Relaxed structures from a DFT study of these cases:
- TaCl5 adsorbed on amorphous SiO2 with 4.1 OH per nm²
- the reaction O-H* + TaCl5 → O-TaCl4* + HCl on amorphous SiO2 with 4.1 OH per nm²

They can include metastable forms and reference structures, such as a clean host or a free molecule. Learned potentials proposed many of the starting structures, and made any amorphous part.

A slab (Cl5H12O60Si29Ta), relaxed in r2SCAN+rVV10 with the first 34 atoms held:
107
Lattice="12.0481 0 0 -0.1842 12.0409 0 0 0 30" pbc="T T F"
H 6.495 8.504 6
H 1.397 2.37 6.221
H 5.891 4.253 6.189
H 11.44 11.547 6.236
O 0.269 11.59 6.618
O 0.771 2.226 6.933
O 8.161 3.645 7.092
H 10.634 4.226 7.212
Si 6.606 3.958 7.436
Si 6.571 8.685 7.449
Si 0.771 0.764 7.654
O 7.192 10.182 7.744
H 2.94 4.14 7.884
Si 9.444 3.98 8.027
O 5.941 2.668 8.148
O 7.549 7.546 8.092
O 5.076 8.57 8.086
O 2.237 0.405 8.21
O 6.488 5.182 8.481
O 9.145 0.083 8.704
O 11.695 0.874 8.784
O 9.067 5.368 8.81
O 3.884 10.753 8.875
O 9.703 2.679 8.951
Si 7.654 6.183 8.968
Si 7.948 10.878 9
Si 3.326 0.06 9.346
Si 10.2 1.178 9.301
Si 4.285 9.267 9.312
O 8.806 9.659 9.647
O 2.968 8.441 9.835
O 6.863 11.426 10.101
O 5.329 9.28 10.562
O 2.308 11.819 10.685
Si 3.009 4.295 9.331
O 3.001 5.891 9.463
O 4.473 1.165 9.663
Si 5.362 2.519 9.667
O 4.381 3.75 9.987
O 1.805 3.588 10.156
O 7.309 6.429 10.528
Si 2.849 7.021 10.576
O 6.533 2.642 10.801
O 10.341 1.089 10.903
Si 9.202 9.473 11.214
O 1.41 6.791 11.292
O 10.692 9.985 11.494
O 11.732 3.266 11.553
O 4.137 7.028 11.575
Si 1.299 3.306 11.673
O 8.995 7.961 11.716
Si 7.105 11.484 11.706
O 9.052 3.171 11.798
Si 10.462 2.346 11.929
Si 4.959 8.402 11.913
O 7.935 0.868 12.043
Si 7.608 2.444 11.998
Si 7.648 7.086 11.956
Si 2.016 0.279 12.144
O 8.193 10.371 12.102
O 1.954 1.912 12.22
O 0.344 11.772 12.367
O 6.405 7.997 12.499
O 1.694 4.568 12.646
O 5.872 11.295 12.736
Si 1.181 6.116 12.756
O 3.962 9.254 12.85
Si 11.439 10.562 12.806
O 7.931 6.017 13.128
O 0.24 9.297 13.349
O 2.774 11.623 13.269
O 10.752 1.799 13.41
O 11.716 6.138 13.358
O 7.113 2.776 13.515
O 1.967 7.162 13.734
O 10.386 11.21 13.876
Si 3.368 10.275 13.96
Si 1.176 8.452 14.372
Si 5.956 11.247 14.389
Si 10.326 0.672 14.49
H 8.029 10.404 14.585
Si 8.264 6.367 14.687
O 9.699 7.133 14.733
O 8.754 0.961 14.762
Si 7.384 1.813 14.807
O 6.22 0.721 14.934
Si 11.21 6.602 14.851
O 2.281 9.499 14.886
O 7.128 10.24 14.887
O 4.572 10.664 14.946
H 7.016 8.171 15.228
O 7.12 7.226 15.406
O 0.146 7.768 15.431
O 8.455 4.94 15.47
O 11.189 0.763 15.838
H 7.657 3.736 15.894
H 9.304 4.851 15.942
O 11.159 5.325 15.86
O 7.324 2.799 16.122
H 10.869 1.335 16.549
H 11.86 5.145 16.488
Cl 7.988 0.241 17.765
Cl 9.788 2.966 17.877
Cl 5.23 1.966 18.221
Ta 7.474 2.441 18.329
Cl 7.069 4.72 18.421
Cl 7.761 2.171 20.554

A slab (Cl5H12O60Si29Ta), relaxed in r2SCAN+rVV10 with the first 34 atoms held:
107
Lattice="12.0481 0 0 -0.1842 12.0409 0 0 0 30" pbc="T T F"
H 6.495 8.504 6
H 1.397 2.37 6.221
H 5.891 4.253 6.189
H 11.44 11.547 6.236
O 0.269 11.59 6.618
O 0.771 2.226 6.933
O 8.161 3.645 7.092
H 10.634 4.226 7.212
Si 6.606 3.958 7.436
Si 6.571 8.685 7.449
Si 0.771 0.764 7.654
O 7.192 10.182 7.744
H 2.94 4.14 7.884
Si 9.444 3.98 8.027
O 5.941 2.668 8.148
O 7.549 7.546 8.092
O 5.076 8.57 8.086
O 2.237 0.405 8.21
O 6.488 5.182 8.481
O 9.145 0.083 8.704
O 11.695 0.874 8.784
O 9.067 5.368 8.81
O 3.884 10.753 8.875
O 9.703 2.679 8.951
Si 7.654 6.183 8.968
Si 7.948 10.878 9
Si 3.326 0.06 9.346
Si 10.2 1.178 9.301
Si 4.285 9.267 9.312
O 8.806 9.659 9.647
O 2.968 8.441 9.835
O 6.863 11.426 10.101
O 5.329 9.28 10.562
O 2.308 11.819 10.685
Si 3.017 4.294 9.334
O 3.009 5.889 9.472
O 4.473 1.163 9.661
Si 5.371 2.512 9.673
O 4.389 3.744 9.99
O 1.808 3.592 10.161
O 7.317 6.421 10.533
Si 2.851 7.023 10.581
O 6.538 2.605 10.816
O 10.357 1.092 10.904
Si 9.201 9.458 11.205
O 1.409 6.802 11.293
O 10.698 9.977 11.446
O 11.737 3.269 11.575
O 4.137 7.033 11.582
Si 1.307 3.317 11.681
O 9.003 7.95 11.711
Si 7.113 11.484 11.703
O 9.053 3.166 11.797
Si 10.463 2.352 11.926
Si 4.962 8.406 11.915
Si 7.616 2.422 12.022
Si 7.652 7.077 11.965
Si 2.019 0.291 12.141
O 7.982 0.847 12.053
O 8.193 10.355 12.101
O 1.964 1.921 12.219
O 0.331 11.802 12.36
O 6.413 8.007 12.487
O 1.691 4.585 12.645
Si 11.45 10.557 12.745
O 5.872 11.313 12.723
Si 1.173 6.13 12.758
O 3.97 9.264 12.851
O 7.926 6.036 13.159
O 0.282 9.326 13.297
O 2.765 11.627 13.266
O 10.742 1.789 13.417
O 11.706 6.168 13.353
O 7.144 2.741 13.533
O 1.966 7.169 13.738
O 10.351 11.17 13.812
Si 3.376 10.286 13.96
H 7.96 10.243 14.302
Si 10.279 0.628 14.42
Si 1.182 8.468 14.352
Si 5.969 11.256 14.376
Si 8.229 6.447 14.721
O 9.665 7.236 14.713
Si 11.164 6.667 14.829
O 7.149 10.225 14.824
O 8.797 0.983 14.883
Si 7.392 1.859 14.902
O 2.284 9.511 14.881
O 4.581 10.683 14.94
O 6.277 0.698 14.959
H 6.992 8.292 15.171
O 7.074 7.348 15.367
O 0.106 7.845 15.389
Cl 1.06 3.081 15.644
O 8.391 5.09 15.599
O 11.299 0.56 15.75
H 11.568 11.747 15.778
H 11.765 4.742 15.889
H 9.301 4.959 15.925
O 11.083 5.433 15.87
H 7.545 3.704 16.092
O 7.258 2.775 16.193
Cl 1.988 0.211 16.803
Ta 0.298 1.698 17.431
Cl 10.342 2.842 17.441
Cl 11.451 0.065 18.788
Cl 1.388 2.833 19.035

A slab (Cl5H12O60Si29Ta), relaxed in r2SCAN+rVV10 with the first 34 atoms held:
107
Lattice="12.0481 0 0 -0.1842 12.0409 0 0 0 30" pbc="T T F"
H 6.495 8.504 6
H 1.397 2.37 6.221
H 5.891 4.253 6.189
H 11.44 11.547 6.236
O 0.269 11.59 6.618
O 0.771 2.226 6.933
O 8.161 3.645 7.092
H 10.634 4.226 7.212
Si 6.606 3.958 7.436
Si 6.571 8.685 7.449
Si 0.771 0.764 7.654
O 7.192 10.182 7.744
H 2.94 4.14 7.884
Si 9.444 3.98 8.027
O 5.941 2.668 8.148
O 7.549 7.546 8.092
O 5.076 8.57 8.086
O 2.237 0.405 8.21
O 6.488 5.182 8.481
O 9.145 0.083 8.704
O 11.695 0.874 8.784
O 9.067 5.368 8.81
O 3.884 10.753 8.875
O 9.703 2.679 8.951
Si 7.654 6.183 8.968
Si 7.948 10.878 9
Si 3.326 0.06 9.346
Si 10.2 1.178 9.301
Si 4.285 9.267 9.312
O 8.806 9.659 9.647
O 2.968 8.441 9.835
O 6.863 11.426 10.101
O 5.329 9.28 10.562
O 2.308 11.819 10.685
Si 3.012 4.289 9.33
O 2.995 5.884 9.473
O 4.471 1.164 9.659
Si 5.366 2.514 9.67
O 4.384 3.748 9.99
O 1.804 3.569 10.139
O 7.316 6.418 10.535
Si 2.844 7.024 10.576
O 6.529 2.617 10.811
O 10.348 1.091 10.902
Si 9.197 9.467 11.214
O 1.397 6.819 11.282
O 11.728 3.273 11.546
O 10.685 9.985 11.494
O 4.13 7.028 11.579
Si 1.295 3.307 11.658
O 8.997 7.954 11.715
Si 7.107 11.486 11.704
O 9.043 3.177 11.771
Si 10.452 2.359 11.915
Si 4.958 8.402 11.911
O 7.964 0.855 12.048
Si 7.612 2.43 12.008
Si 7.651 7.079 11.964
Si 2.008 0.282 12.142
O 8.177 10.354 12.102
O 1.95 1.917 12.217
O 0.329 11.787 12.367
O 6.403 7.992 12.492
O 1.691 4.588 12.603
Si 1.168 6.13 12.738
O 5.862 11.315 12.722
Si 11.425 10.573 12.805
O 3.965 9.257 12.851
O 7.93 6.038 13.163
O 11.705 6.147 13.342
O 2.76 11.621 13.27
O 10.723 1.829 13.408
O 0.239 9.321 13.356
O 7.137 2.761 13.519
O 1.958 7.163 13.728
O 10.344 11.216 13.854
Si 3.368 10.277 13.959
Si 1.169 8.456 14.37
Si 5.957 11.268 14.373
Si 10.319 0.681 14.475
Cl 4.482 4.599 14.461
H 8.012 10.376 14.469
Si 8.235 6.44 14.722
Si 11.189 6.608 14.835
O 9.692 7.178 14.75
O 6.247 0.721 14.94
O 8.779 0.992 14.853
Si 7.39 1.859 14.875
O 2.288 9.491 14.888
O 7.135 10.249 14.85
O 4.574 10.68 14.938
H 7.013 8.303 15.145
O 7.096 7.363 15.369
O 0.133 7.77 15.417
Cl 1.656 3.329 15.62
O 8.367 5.082 15.613
O 11.3 0.711 15.755
O 11.123 5.321 15.833
H 11.911 4.766 15.921
H 9.277 4.921 15.914
H 7.527 3.706 16.067
H 11.453 1.531 16.226
O 7.236 2.777 16.173
Ta 3.633 4.333 16.527
Cl 2.255 5.942 17.366
Cl 5.406 5.354 17.54
Cl 4.041 2.385 17.585

A slab (Cl5H12O60Si29Ta), relaxed in r2SCAN+rVV10 with the first 34 atoms held:
107
Lattice="12.0481 0 0 -0.1842 12.0409 0 0 0 30" pbc="T T F"
H 6.495 8.504 6
H 1.397 2.37 6.221
H 5.891 4.253 6.189
H 11.44 11.547 6.236
O 0.269 11.59 6.618
O 0.771 2.226 6.933
O 8.161 3.645 7.092
H 10.634 4.226 7.212
Si 6.606 3.958 7.436
Si 6.571 8.685 7.449
Si 0.771 0.764 7.654
O 7.192 10.182 7.744
H 2.94 4.14 7.884
Si 9.444 3.98 8.027
O 5.941 2.668 8.148
O 7.549 7.546 8.092
O 5.076 8.57 8.086
O 2.237 0.405 8.21
O 6.488 5.182 8.481
O 9.145 0.083 8.704
O 11.695 0.874 8.784
O 9.067 5.368 8.81
O 3.884 10.753 8.875
O 9.703 2.679 8.951
Si 7.654 6.183 8.968
Si 7.948 10.878 9
Si 3.326 0.06 9.346
Si 10.2 1.178 9.301
Si 4.285 9.267 9.312
O 8.806 9.659 9.647
O 2.968 8.441 9.835
O 6.863 11.426 10.101
O 5.329 9.28 10.562
O 2.308 11.819 10.685
Si 3.02 4.299 9.329
O 3.028 5.895 9.453
O 4.471 1.163 9.661
Si 5.367 2.513 9.67
O 4.386 3.745 9.99
O 1.808 3.605 10.154
O 7.321 6.421 10.535
Si 2.851 7.019 10.569
O 6.53 2.616 10.81
O 10.354 1.1 10.902
Si 9.197 9.471 11.213
O 1.403 6.772 11.263
O 11.729 3.288 11.543
O 10.682 10.003 11.491
O 4.13 7.03 11.58
Si 1.297 3.321 11.666
O 9.001 7.96 11.717
Si 7.109 11.489 11.703
O 9.042 3.182 11.773
Si 10.455 2.371 11.911
Si 4.959 8.402 11.912
O 7.969 0.858 12.041
Si 7.612 2.432 12.008
Si 7.656 7.08 11.967
Si 2.011 0.288 12.139
O 8.178 10.357 12.103
O 1.946 1.922 12.209
O 0.334 11.792 12.374
O 6.405 7.992 12.494
O 1.694 4.577 12.647
Si 1.182 6.128 12.743
O 5.866 11.317 12.722
O 3.967 9.266 12.845
Si 11.419 10.586 12.805
O 7.947 6.039 13.162
O 2.772 11.639 13.268
O 10.733 1.84 13.402
O 11.727 6.141 13.365
O 0.219 9.33 13.363
O 7.13 2.757 13.518
O 1.966 7.21 13.681
O 10.348 11.23 13.865
Si 3.374 10.288 13.953
Si 1.174 8.473 14.358
H 8.009 10.353 14.432
Si 5.965 11.26 14.373
Si 10.313 0.709 14.468
Cl 3.948 3.102 14.65
Si 8.264 6.418 14.724
O 8.768 0.982 14.835
O 9.718 7.161 14.754
O 7.144 10.238 14.844
O 6.252 0.708 14.946
Si 7.383 1.855 14.875
Si 11.221 6.607 14.859
O 2.279 9.52 14.878
O 4.581 10.673 14.937
H 7.017 8.259 15.156
O 7.127 7.327 15.394
O 0.162 7.779 15.423
O 8.407 5.047 15.594
O 11.291 0.924 15.737
H 9.31 4.895 15.921
O 11.153 5.34 15.88
H 7.545 3.691 16.071
O 7.231 2.769 16.176
H 11.962 4.934 16.211
Cl 2.562 5.504 16.359
H 11.279 0.293 16.458
Ta 3.314 3.324 16.801
Cl 3.857 1.142 17.276
Cl 1.164 2.872 17.455
Cl 4.821 4.127 18.269

A slab (Cl5H12O60Si29Ta), relaxed in r2SCAN+rVV10 with the first 34 atoms held:
107
Lattice="12.0481 0 0 -0.1842 12.0409 0 0 0 30" pbc="T T F"
H 6.495 8.504 6
H 1.397 2.37 6.221
H 5.891 4.253 6.189
H 11.44 11.547 6.236
O 0.269 11.59 6.618
O 0.771 2.226 6.933
O 8.161 3.645 7.092
H 10.634 4.226 7.212
Si 6.606 3.958 7.436
Si 6.571 8.685 7.449
Si 0.771 0.764 7.654
O 7.192 10.182 7.744
H 2.94 4.14 7.884
Si 9.444 3.98 8.027
O 5.941 2.668 8.148
O 7.549 7.546 8.092
O 5.076 8.57 8.086
O 2.237 0.405 8.21
O 6.488 5.182 8.481
O 9.145 0.083 8.704
O 11.695 0.874 8.784
O 9.067 5.368 8.81
O 3.884 10.753 8.875
O 9.703 2.679 8.951
Si 7.654 6.183 8.968
Si 7.948 10.878 9
Si 3.326 0.06 9.346
Si 10.2 1.178 9.301
Si 4.285 9.267 9.312
O 8.806 9.659 9.647
O 2.968 8.441 9.835
O 6.863 11.426 10.101
O 5.329 9.28 10.562
O 2.308 11.819 10.685
Si 3.016 4.294 9.335
O 3.009 5.889 9.474
O 4.474 1.162 9.661
Si 5.371 2.512 9.673
O 4.388 3.744 9.991
O 1.807 3.593 10.161
O 7.318 6.421 10.533
Si 2.851 7.024 10.582
O 6.538 2.606 10.815
O 10.359 1.093 10.904
Si 9.201 9.458 11.205
O 1.409 6.804 11.295
O 10.699 9.978 11.444
O 11.738 3.27 11.579
O 4.137 7.034 11.583
Si 1.308 3.317 11.682
O 9.004 7.95 11.711
Si 7.114 11.484 11.704
O 9.054 3.166 11.798
Si 10.464 2.352 11.927
Si 4.963 8.406 11.915
O 7.985 0.847 12.049
Si 7.617 2.421 12.021
Si 7.653 7.077 11.965
Si 2.02 0.292 12.141
O 8.193 10.354 12.101
O 1.965 1.922 12.219
O 0.332 11.803 12.36
O 6.414 8.007 12.487
O 1.694 4.587 12.644
Si 11.452 10.556 12.743
O 5.874 11.317 12.725
Si 1.174 6.13 12.76
O 3.972 9.265 12.852
O 7.927 6.036 13.16
O 0.285 9.325 13.292
O 2.767 11.628 13.265
O 10.743 1.786 13.418
O 11.708 6.168 13.356
O 7.144 2.738 13.532
O 1.967 7.169 13.741
O 10.352 11.165 13.811
Si 3.377 10.288 13.96
H 7.961 10.246 14.305
Si 10.279 0.624 14.42
Si 1.183 8.47 14.351
Si 5.969 11.259 14.379
Si 8.23 6.449 14.721
O 9.666 7.241 14.712
Si 11.165 6.671 14.831
O 7.148 10.225 14.824
O 8.796 0.976 14.879
Si 7.393 1.858 14.902
O 2.285 9.513 14.88
O 4.58 10.684 14.941
O 6.277 0.699 14.965
H 6.993 8.294 15.17
O 7.075 7.35 15.367
O 0.105 7.852 15.389
Cl 1.051 3.08 15.608
O 8.395 5.093 15.6
O 11.295 0.552 15.753
H 11.54 11.727 15.794
H 11.762 4.742 15.884
H 9.305 4.966 15.928
O 11.085 5.44 15.875
H 7.556 3.706 16.088
O 7.267 2.776 16.192
Cl 2.001 0.219 16.773
Ta 0.315 1.703 17.41
Cl 10.353 2.838 17.433
Cl 11.491 0.075 18.789
Cl 1.419 2.853 18.995

A slab (Cl5H12O60Si29Ta), relaxed in r2SCAN+rVV10 with the first 34 atoms held:
107
Lattice="12.0481 0 0 -0.1842 12.0409 0 0 0 30" pbc="T T F"
H 6.495 8.504 6
H 1.397 2.37 6.221
H 5.891 4.253 6.189
H 11.44 11.547 6.236
O 0.269 11.59 6.618
O 0.771 2.226 6.933
O 8.161 3.645 7.092
H 10.634 4.226 7.212
Si 6.606 3.958 7.436
Si 6.571 8.685 7.449
Si 0.771 0.764 7.654
O 7.192 10.182 7.744
H 2.94 4.14 7.884
Si 9.444 3.98 8.027
O 5.941 2.668 8.148
O 7.549 7.546 8.092
O 5.076 8.57 8.086
O 2.237 0.405 8.21
O 6.488 5.182 8.481
O 9.145 0.083 8.704
O 11.695 0.874 8.784
O 9.067 5.368 8.81
O 3.884 10.753 8.875
O 9.703 2.679 8.951
Si 7.654 6.183 8.968
Si 7.948 10.878 9
Si 3.326 0.06 9.346
Si 10.2 1.178 9.301
Si 4.285 9.267 9.312
O 8.806 9.659 9.647
O 2.968 8.441 9.835
O 6.863 11.426 10.101
O 5.329 9.28 10.562
O 2.308 11.819 10.685
Si 3.01 4.288 9.331
O 2.99 5.883 9.476
O 4.471 1.165 9.66
Si 5.365 2.515 9.669
O 4.384 3.748 9.99
O 1.803 3.566 10.139
O 7.316 6.418 10.535
Si 2.843 7.024 10.577
O 6.533 2.619 10.804
O 10.349 1.091 10.902
Si 9.198 9.469 11.214
O 1.397 6.822 11.286
O 10.686 9.986 11.494
O 11.73 3.269 11.553
O 4.13 7.028 11.579
Si 1.298 3.305 11.659
O 8.997 7.955 11.714
Si 7.108 11.487 11.705
O 9.046 3.176 11.774
Si 10.453 2.355 11.919
Si 4.958 8.402 11.911
O 7.964 0.858 12.044
Si 7.613 2.432 12.005
Si 7.651 7.08 11.964
Si 2.01 0.282 12.142
O 8.179 10.357 12.102
O 1.954 1.917 12.219
O 0.331 11.787 12.366
O 6.403 7.993 12.492
O 1.695 4.589 12.601
Si 1.171 6.129 12.74
O 5.864 11.317 12.724
Si 11.43 10.572 12.804
O 3.965 9.256 12.851
O 7.931 6.041 13.164
O 11.709 6.144 13.346
O 0.246 9.319 13.35
O 2.761 11.621 13.27
O 10.72 1.821 13.411
O 7.131 2.764 13.514
O 1.961 7.161 13.732
O 10.355 11.213 13.86
Si 3.368 10.277 13.96
Si 1.172 8.456 14.37
Si 5.955 11.275 14.376
Si 10.309 0.676 14.477
Cl 4.507 4.711 14.492
H 8.018 10.401 14.504
Si 8.235 6.449 14.722
O 9.694 7.184 14.747
O 8.764 0.98 14.839
Si 11.19 6.612 14.837
O 6.234 0.73 14.942
Si 7.384 1.861 14.869
O 2.289 9.491 14.889
O 7.133 10.259 14.86
O 4.574 10.679 14.938
H 7.018 8.317 15.141
O 7.099 7.377 15.366
O 0.134 7.775 15.417
Cl 1.69 3.401 15.629
O 8.365 5.095 15.618
O 11.266 0.716 15.776
O 11.121 5.329 15.84
H 11.91 4.774 15.929
H 9.276 4.935 15.92
H 7.538 3.712 16.057
O 7.254 2.782 16.168
H 11.271 1.492 16.338
Ta 3.66 4.394 16.551
Cl 2.281 5.986 17.421
Cl 4.076 2.427 17.572
Cl 5.436 5.393 17.585

A slab (H12O60Si29), relaxed in r2SCAN+rVV10 with the first 34 atoms held:
101
Lattice="12.0481 0 0 -0.1842 12.0409 0 0 0 30" pbc="T T F"
H 6.495 8.504 6
H 1.397 2.37 6.221
H 5.891 4.253 6.189
H 11.44 11.547 6.236
O 0.269 11.59 6.618
O 0.771 2.226 6.933
O 8.161 3.645 7.092
H 10.634 4.226 7.212
Si 6.606 3.958 7.436
Si 6.571 8.685 7.449
Si 0.771 0.764 7.654
O 7.192 10.182 7.744
H 2.94 4.14 7.884
Si 9.444 3.98 8.027
O 5.941 2.668 8.148
O 7.549 7.546 8.092
O 5.076 8.57 8.086
O 2.237 0.405 8.21
O 6.488 5.182 8.481
O 9.145 0.083 8.704
O 11.695 0.874 8.784
O 9.067 5.368 8.81
O 3.884 10.753 8.875
O 9.703 2.679 8.951
Si 7.654 6.183 8.968
Si 7.948 10.878 9
Si 3.326 0.06 9.346
Si 10.2 1.178 9.301
Si 4.285 9.267 9.312
O 8.806 9.659 9.647
O 2.968 8.441 9.835
O 6.863 11.426 10.101
O 5.329 9.28 10.562
O 2.308 11.819 10.685
Si 3.017 4.295 9.329
O 3.016 5.892 9.453
O 4.471 1.164 9.66
Si 5.367 2.515 9.67
O 4.386 3.747 9.988
O 1.809 3.596 10.158
O 7.322 6.42 10.536
Si 2.854 7.018 10.567
O 6.531 2.624 10.808
O 10.35 1.094 10.903
Si 9.197 9.473 11.215
O 1.409 6.78 11.272
O 11.73 3.275 11.548
O 10.683 9.996 11.501
O 4.136 7.025 11.573
Si 1.298 3.308 11.67
O 9.001 7.961 11.716
Si 7.105 11.49 11.704
O 9.044 3.178 11.78
Si 10.453 2.361 11.915
Si 4.96 8.4 11.91
O 7.96 0.861 12.04
Si 7.608 2.435 12.011
Si 7.655 7.083 11.965
Si 2.013 0.279 12.143
O 8.18 10.363 12.103
O 1.948 1.913 12.219
O 0.338 11.778 12.378
O 6.406 7.998 12.491
O 1.688 4.569 12.651
Si 1.178 6.12 12.739
O 5.861 11.316 12.721
O 3.961 9.252 12.845
Si 11.423 10.574 12.816
O 7.94 6.05 13.169
O 11.713 6.142 13.341
O 2.769 11.62 13.268
O 10.732 1.827 13.405
O 0.217 9.311 13.374
O 7.127 2.763 13.521
O 1.963 7.173 13.708
O 10.361 11.227 13.879
Si 3.371 10.272 13.956
Si 1.171 8.45 14.368
Si 5.951 11.274 14.373
Si 10.297 0.703 14.474
H 8.01 10.401 14.452
Si 8.237 6.452 14.729
O 8.74 0.943 14.809
Si 11.197 6.599 14.833
O 9.704 7.176 14.758
O 7.141 10.267 14.85
O 6.219 0.728 14.94
Si 7.374 1.853 14.872
O 2.281 9.496 14.881
O 4.576 10.665 14.937
H 7.024 8.327 15.138
O 7.111 7.391 15.373
O 0.155 7.744 15.425
O 8.347 5.098 15.625
O 11.24 0.95 15.767
O 11.112 5.308 15.828
H 9.253 4.912 15.919
H 11.866 4.728 15.955
H 7.525 3.695 16.073
O 7.295 2.753 16.185
H 11.002 0.535 16.597

A slab (H12O60Si29), relaxed in r2SCAN+rVV10 with the first 34 atoms held:
101
Lattice="12.0481 0 0 -0.1842 12.0409 0 0 0 30" pbc="T T F"
H 6.495 8.504 6
H 1.397 2.37 6.221
H 5.891 4.253 6.189
H 11.44 11.547 6.236
O 0.269 11.59 6.618
O 0.771 2.226 6.933
O 8.161 3.645 7.092
H 10.634 4.226 7.212
Si 6.606 3.958 7.436
Si 6.571 8.685 7.449
Si 0.771 0.764 7.654
O 7.192 10.182 7.744
H 2.94 4.14 7.884
Si 9.444 3.98 8.027
O 5.941 2.668 8.148
O 7.549 7.546 8.092
O 5.076 8.57 8.086
O 2.237 0.405 8.21
O 6.488 5.182 8.481
O 9.145 0.083 8.704
O 11.695 0.874 8.784
O 9.067 5.368 8.81
O 3.884 10.753 8.875
O 9.703 2.679 8.951
Si 7.654 6.183 8.968
Si 7.948 10.878 9
Si 3.326 0.06 9.346
Si 10.2 1.178 9.301
Si 4.285 9.267 9.312
O 8.806 9.659 9.647
O 2.968 8.441 9.835
O 6.863 11.426 10.101
O 5.329 9.28 10.562
O 2.308 11.819 10.685
Si 3.013 4.294 9.331
O 3.01 5.891 9.459
O 4.472 1.164 9.661
Si 5.366 2.515 9.669
O 4.383 3.746 9.988
O 1.805 3.597 10.161
O 7.32 6.42 10.535
Si 2.853 7.02 10.571
O 6.532 2.626 10.807
O 10.349 1.09 10.902
Si 9.199 9.472 11.214
O 1.41 6.786 11.281
O 10.689 9.989 11.492
O 11.73 3.266 11.562
O 4.136 7.027 11.575
Si 1.298 3.308 11.675
O 9 7.96 11.715
Si 7.108 11.489 11.705
O 9.047 3.175 11.786
Si 10.453 2.35 11.924
Si 4.96 8.402 11.91
O 7.96 0.862 12.039
Si 7.608 2.436 12.01
Si 7.653 7.084 11.964
Si 2.016 0.281 12.143
O 8.186 10.364 12.102
O 1.955 1.915 12.221
O 0.34 11.781 12.369
O 6.407 8.001 12.49
O 1.686 4.571 12.653
Si 1.178 6.122 12.747
O 5.866 11.316 12.726
O 3.963 9.256 12.846
Si 11.434 10.569 12.803
O 7.933 6.05 13.168
O 11.713 6.149 13.35
O 2.771 11.624 13.268
O 10.724 1.805 13.413
O 0.238 9.308 13.352
O 7.122 2.764 13.518
O 1.967 7.168 13.722
O 10.374 11.214 13.869
Si 3.373 10.277 13.956
Si 1.179 8.457 14.366
Si 5.954 11.278 14.378
Si 10.289 0.673 14.481
H 8.021 10.418 14.505
Si 8.233 6.464 14.724
O 9.7 7.185 14.745
O 8.735 0.941 14.811
Si 11.195 6.621 14.836
O 6.217 0.733 14.945
Si 7.373 1.856 14.868
O 2.286 9.5 14.884
O 7.138 10.27 14.864
O 4.578 10.669 14.938
H 7.028 8.343 15.136
O 7.109 7.405 15.366
O 0.154 7.766 15.424
O 8.348 5.113 15.627
O 11.197 0.792 15.814
O 11.118 5.342 15.851
H 9.247 4.948 15.951
H 7.536 3.706 16.057
H 11.924 4.916 16.148
O 7.321 2.76 16.181
H 10.794 1.165 16.599

A slab (Cl4H11O60Si29Ta), relaxed in r2SCAN+rVV10 with the first 34 atoms held:
105
Lattice="12.0481 0 0 -0.1842 12.0409 0 0 0 30" pbc="T T F"
H 6.495 8.504 6
H 1.397 2.37 6.221
H 5.891 4.253 6.189
H 11.44 11.547 6.236
O 0.269 11.59 6.618
O 0.771 2.226 6.933
O 8.161 3.645 7.092
H 10.634 4.226 7.212
Si 6.606 3.958 7.436
Si 6.571 8.685 7.449
Si 0.771 0.764 7.654
O 7.192 10.182 7.744
H 2.94 4.14 7.884
Si 9.444 3.98 8.027
O 5.941 2.668 8.148
O 7.549 7.546 8.092
O 5.076 8.57 8.086
O 2.237 0.405 8.21
O 6.488 5.182 8.481
O 9.145 0.083 8.704
O 11.695 0.874 8.784
O 9.067 5.368 8.81
O 3.884 10.753 8.875
O 9.703 2.679 8.951
Si 7.654 6.183 8.968
Si 7.948 10.878 9
Si 3.326 0.06 9.346
Si 10.2 1.178 9.301
Si 4.285 9.267 9.312
O 8.806 9.659 9.647
O 2.968 8.441 9.835
O 6.863 11.426 10.101
O 5.329 9.28 10.562
O 2.308 11.819 10.685
Si 3 4.29 9.331
O 2.993 5.887 9.452
O 4.476 1.164 9.664
Si 5.362 2.522 9.676
O 4.377 3.751 9.986
O 1.798 3.574 10.154
O 7.319 6.438 10.527
Si 2.849 7.016 10.568
O 10.303 1.069 10.905
O 6.504 2.646 10.855
Si 9.224 9.489 11.207
O 1.411 6.79 11.278
O 10.715 9.997 11.466
O 11.728 3.215 11.562
O 4.15 7.011 11.553
Si 1.297 3.291 11.675
O 9.009 7.982 11.719
Si 7.094 11.463 11.705
O 9.034 3.159 11.783
Si 10.441 2.324 11.932
Si 7.657 7.115 11.943
Si 4.95 8.394 11.905
Si 7.598 2.441 12.04
Si 2.021 0.274 12.149
O 7.863 0.858 12.118
O 8.224 10.394 12.096
O 1.975 1.908 12.224
O 0.335 11.796 12.369
O 6.406 8.008 12.486
O 1.672 4.565 12.629
Si 1.155 6.112 12.737
O 5.85 11.19 12.698
O 3.925 9.218 12.836
Si 11.456 10.556 12.792
O 7.96 6.052 13.116
O 11.676 6.168 13.29
O 0.267 9.299 13.312
O 2.764 11.593 13.272
O 10.663 1.781 13.423
O 7.228 2.793 13.614
O 1.943 7.138 13.731
O 10.387 11.172 13.866
Si 3.337 10.229 13.96
Si 5.936 11.179 14.345
Si 1.141 8.421 14.369
Si 10.336 0.623 14.503
H 8.037 10.438 14.592
H 7.675 4.265 14.665
Si 8.193 6.403 14.695
O 6.206 0.667 14.83
O 8.769 0.855 14.877
Si 7.406 1.723 14.877
Si 11.256 6.466 14.86
O 9.701 6.895 14.925
O 2.256 9.463 14.893
O 7.141 10.22 14.874
O 4.566 10.598 14.929
H 7.124 8.352 15.211
O 7.114 7.387 15.324
O 7.974 4.891 15.36
O 0.077 7.755 15.389
O 11.606 5.133 15.671
O 11.284 0.702 15.794
O 7.262 2.59 16.223
H 11.115 1.412 16.425
H 11.078 4.782 16.401
Cl 5.472 4.882 17.185
Cl 9.895 3.225 17.407
Ta 7.598 4.035 17.404
Cl 8.492 6.075 18.051
Cl 7.196 3.061 19.406
